Relaxed point defects in CdCa3Te4O16 (P2)

Each is one defect in a periodic cell, named by the atoms that it adds and removes. Nearby atoms may have rearranged, and its site needn't be the most stable one. Unless it was free, the lattice is the bulk crystal's, which may come from another functional.

One O vacancy (Ca12Cd4O63Te16), relaxed in r2SCAN:
95
Lattice="-10.3593 0 -0.0502 -15.5079 0 9.9353 0 12.6601 0" pbc="T T T"
Te -5.156 0.945 -0.019
Te -10.149 1.064 -0.001
Cd -5.148 4.179 -0.007
Te -7.746 7.212 -0.032
Te -2.59 7.284 -0.012
O -3.999 2.231 0.639
O -8.888 8.489 0.642
O -3.721 8.573 0.655
O -8.819 5.716 0.848
O -3.641 5.788 0.878
O -9.199 11.961 0.919
O -4.091 12.133 0.876
O -11.885 6.909 1.542
O -11.331 0.549 1.583
O -6.198 0.592 1.6
O -6.7 6.844 1.58
O -11.761 4.152 1.706
O -6.617 4.075 1.761
O -11.5 10.453 1.824
O -6.294 10.49 1.824
Ca -12.864 2.137 2.42
Te -12.914 5.415 2.427
Te -10.308 11.73 2.445
Te -7.749 5.37 2.458
Ca -10.327 8.486 2.481
Ca -5.15 8.489 2.474
Te -5.14 11.767 2.49
Ca -7.617 2.124 2.678
O -14.044 4.12 3.117
O -8.889 4.066 3.134
O -14.372 10.481 3.131
O -9.237 10.444 3.245
O -14.427 0.583 3.311
O -9.222 0.578 3.34
O -8.796 6.841 3.349
O -13.965 6.879 3.339
O -11.844 5.752 4.044
O -16.557 12.173 4.044
O -6.681 5.721 4.071
O -11.345 12.145 4.081
O -16.944 8.499 4.239
O -11.424 2.231 4.285
O -16.571 2.257 4.316
O -11.754 8.497 4.305
Te -10.268 0.938 4.943
Cd -15.459 4.191 4.947
Cd -10.312 4.17 4.949
Ca -18.065 10.513 4.941
Ca -12.868 10.509 4.925
Te -15.431 0.937 4.952
Te -12.912 7.219 4.953
Te -7.737 7.22 4.952
O -14.26 2.223 5.572
O -9.106 2.218 5.617
O -14.057 8.504 5.616
O -8.876 8.504 5.622
O -19.171 5.749 5.807
O -14.416 12.097 5.796
O -13.973 5.733 5.855
O -9.209 12.132 5.861
O -17.053 6.894 6.519
O -16.477 0.627 6.557
O -11.314 0.586 6.565
O -11.864 6.873 6.569
O -11.739 4.129 6.745
O -16.927 4.159 6.748
O -11.435 10.498 6.789
O -16.634 10.556 6.837
Ca -12.831 2.142 7.373
Te -18.102 5.428 7.415
Ca -20.677 8.498 7.394
Ca -15.495 8.513 7.437
Te -20.637 11.773 7.409
Ca -18.021 2.167 7.471
Te -12.889 5.389 7.459
Te -15.421 11.807 7.476
O -19.213 4.137 8.142
O -19.5 10.488 8.09
O -14.321 10.463 8.113
O -14.006 4.088 8.184
O -19.594 0.594 8.315
O -14.304 0.56 8.251
O -19.145 6.909 8.308
O -13.955 6.854 8.346
O -22.18 5.741 9.013
O -17.025 5.831 9.007
O -21.7 12.128 9.022
O -16.429 12.271 9.091
O -22.098 8.486 9.24
O -21.854 2.212 9.27
O -16.511 2.353 9.288
O -16.94 8.552 9.251
Cd -15.586 4.34 9.812
Ca -23.228 10.494 9.889
Ca -17.996 10.589 9.904
